Relaxed surfaces of HfNiBi (Pmma)

Miller indices refer to the conventional cell with roughly a = 4.0 Å, b = 3.3 Å, c = 10.2 Å. A slab's termination, or an adsorbate's site, needn't be the most stable one. Unless it was free, the lattice is the bulk crystal's, which may come from another functional.

A (001) slab (4 Bi, 4 Hf and 4 Ni atoms), relaxed in r2SCAN:
12
Lattice="3.2542 0 0 0 4.0217 0 0 0 32.1059" pbc="T T F"
Bi 1.627 3.016 7.508
Hf 0 1.005 9.523
Ni 1.627 3.016 10.204
Ni 1.627 1.005 11.611
Hf 0 3.016 12.292
Bi 1.627 1.005 14.318
Bi 1.627 3.016 17.788
Hf 0 1.005 19.814
Ni 1.627 3.016 20.495
Ni 1.627 1.005 21.902
Hf 0 3.016 22.583
Bi 1.627 1.005 24.598
